Relaxed point defects in LaPSeSr (P4/mmm)

Each is one defect in a periodic cell, named by the atoms that it adds and removes. Nearby atoms may have rearranged, and its site needn't be the most stable one. Unless it was free, the lattice is the bulk crystal's, which may come from another functional.

La in place of one P atom (La13P11Se12Sr12, charge -1, atomic moments summing to 0.6 μB), loosely relaxed in r2SCAN:
48
Lattice="-4.3354 -8.6709 -6.2119 4.3354 -8.6709 6.2119 -8.6709 4.3354 6.2119" pbc="T T T"
Se -4.328 -8.674 -3.122
Sr -6.484 -6.511 -3.143
Sr -2.158 -6.498 -2.927
La -4.323 -13.001 -0.009
La -0.15 -12.887 -0.012
P -2.191 -10.801 -0.001
La -4.333 -8.675 -0.004
P -10.838 -6.491 -0.007
P -6.468 -6.542 -0.014
P -2.147 -6.492 0.03
La -8.514 -4.462 -0.004
La -4.34 -4.343 -0.007
P -2.186 -2.192 -0.011
La -0.162 -0.16 -0.016
Sr -6.5 -10.84 2.921
Se -4.319 -13.014 3.061
Se -0.009 -13.002 3.136
Sr -2.18 -10.833 3.128
Se -8.672 -8.666 3.06
Se -4.33 -8.666 3.104
Se 0.002 -8.674 3.106
Sr -10.835 -6.492 3.079
Sr -6.498 -6.518 3.119
Sr -2.158 -6.499 3.093
Se -8.663 -4.343 3.136
Se -4.335 -4.342 3.098
Se 0.006 -4.332 3.1
Sr -6.505 -2.171 3.084
Sr -2.17 -2.174 3.106
Se -8.662 0.008 3.132
Se -4.329 0 3.092
La -6.508 -10.862 6.21
P -2.156 -10.821 6.221
La -0.003 -8.673 6.206
La -4.177 -8.521 6.212
P -6.502 -6.519 6.206
P -2.149 -6.483 6.209
P 2.156 -6.529 6.188
La -8.648 -4.324 6.211
La -4.373 -4.332 6.189
P -6.497 -2.169 6.205
P -2.185 -2.182 6.171
La -8.629 -0.011 6.223
La -4.352 -0.008 6.196
Sr -6.512 -6.519 9.272
Sr -2.151 -6.49 9.349
Se -4.334 -4.343 9.28
Sr -6.494 -2.166 9.325

La in place of one Sr atom (La13P12Se12Sr11, charge +1), relaxed in r2SCAN:
48
Lattice="-4.3354 -8.6709 -6.2119 4.3354 -8.6709 6.2119 -8.6709 4.3354 6.2119" pbc="T T T"
Sr -2.17 -10.857 -3.109
Se -4.305 -8.638 -3.104
Sr -6.526 -6.499 -3.11
La -2.168 -6.499 -3.108
P -2.165 -6.56 -0.109
La -4.348 -12.967 -0.002
La -0.025 -12.948 -0.017
P -2.162 -10.889 0.006
La -4.368 -8.651 0.011
La -8.678 -8.63 -0.004
P -6.492 -6.548 0.009
La -8.66 -4.314 -0.021
La -4.355 -4.276 0.012
La 0.004 -4.277 0.009
P -6.498 -2.22 -0.011
P -2.16 -2.215 0.005
Se -4.342 -13.001 3.111
Se 0.03 -13.034 3.105
Sr -6.501 -10.832 3.104
Sr -2.17 -10.84 3.103
Sr 2.165 -10.815 3.106
Se -8.666 -8.671 3.112
Se -4.332 -8.667 3.103
Se -0.01 -8.667 3.094
Sr -6.504 -6.497 3.106
Sr -2.17 -6.499 3.105
Sr 2.164 -6.502 3.105
Se -8.703 -4.304 3.101
Se -4.33 -4.334 3.096
Se -0.007 -4.334 3.1
Sr -6.486 -2.166 3.107
Sr -2.167 -2.159 3.107
Se -8.701 -0.025 3.098
Se -4.337 0.002 3.102
La -4.334 -8.611 6.192
La -0.007 -8.62 6.206
La 4.305 -8.65 6.198
P -6.498 -6.551 6.205
P -2.167 -6.555 6.213
P 2.184 -6.555 6.212
La -8.657 -4.312 6.222
La -4.343 -4.29 6.207
P -6.5 -2.221 6.213
P -2.16 -2.215 6.211
P -6.497 2.116 6.207
P -6.495 -10.89 6.318
Sr -2.17 -6.504 9.314
Se -4.325 -4.33 9.321

Sr in place of one La atom (La23P24Se24Sr25, charge -1), relaxed in r2SCAN:
96
Lattice="0 8.6709 12.4238 8.6709 -13.0063 0 8.6709 13.0063 0" pbc="T T T"
La 8.672 -8.689 0.001
La 4.34 -4.332 0
La 8.669 -4.334 0
La 13.009 -4.333 -0.001
P 2.24 -2.236 0
P 15.103 -2.233 0.001
Sr 0 0.001 0
La 4.322 0.001 0
La 8.671 0 0
La 13.02 0.001 0.001
P 2.24 2.233 0
P 6.513 2.166 0.002
P 10.828 2.164 0.003
P 15.102 2.235 0
La 4.331 4.336 0.002
La 8.672 4.337 0.001
La 13.002 4.333 0.001
P 6.514 6.497 0.003
P 10.829 6.503 0.002
La 8.668 8.692 -0.001
Se 8.67 -8.672 3.111
Sr 6.505 -6.505 3.099
Sr 10.837 -6.506 3.1
Se 8.672 -4.335 3.103
Sr 6.502 -2.168 3.098
Sr 10.839 -2.168 3.099
Se 4.335 0.002 3.107
Se 8.671 0.001 3.11
Se 13.007 0.001 3.107
Sr 2.164 2.166 3.092
Sr 6.501 2.169 3.101
Sr 10.84 2.169 3.101
Sr 15.177 2.166 3.092
Se 4.341 4.341 3.116
Se 8.67 4.337 3.111
Se 13.002 4.34 3.115
Sr 6.504 6.509 3.103
Sr 10.838 6.508 3.102
Se 4.33 8.668 3.117
Se 8.672 8.674 3.11
Se 13.011 8.668 3.118
Sr 6.506 10.843 3.093
Sr 10.836 10.843 3.093
Se 8.671 13.007 3.167
La 8.671 -4.336 6.218
P 6.498 -2.162 6.205
P 10.845 -2.162 6.206
La 4.334 0.004 6.211
La 8.671 0 6.212
La 13.006 0.004 6.211
P 2.17 2.175 6.216
P 6.507 2.167 6.209
P 10.835 2.168 6.21
P 15.173 2.174 6.216
La 0 4.337 6.212
La 4.333 4.336 6.212
La 8.67 4.337 6.213
La 13.01 4.336 6.212
P 2.17 6.497 6.208
P 6.507 6.505 6.214
P 10.836 6.505 6.215
P 15.172 6.498 6.208
La 4.335 8.668 6.213
La 8.671 8.673 6.213
La 13.009 8.668 6.214
P 6.497 10.835 6.218
P 10.845 10.834 6.219
La 8.671 13.009 6.206
Se 8.672 -4.336 9.257
Sr 6.507 -2.171 9.331
Sr 10.835 -2.17 9.331
Se 4.332 0.004 9.307
Se 8.67 -0.001 9.314
Se 13.011 0.005 9.307
Sr 6.504 2.165 9.322
Sr 10.837 2.164 9.321
Se 4.341 4.333 9.31
Se 8.672 4.335 9.313
Se 13 4.333 9.309
Sr 2.165 6.507 9.332
Sr 6.502 6.504 9.323
Sr 10.84 6.505 9.323
Sr 15.177 6.507 9.332
Se 4.335 8.672 9.317
Se 8.671 8.672 9.315
Se 13.007 8.671 9.318
Sr 6.503 10.841 9.326
Sr 10.84 10.841 9.326
Se 8.671 13.009 9.322
Sr 6.505 15.179 9.325
Sr 10.838 15.178 9.325
Se 8.672 17.344 9.314
P 6.514 2.169 12.422
P 10.826 2.176 12.422
P 6.513 6.508 12.421
P 10.83 6.506 12.422
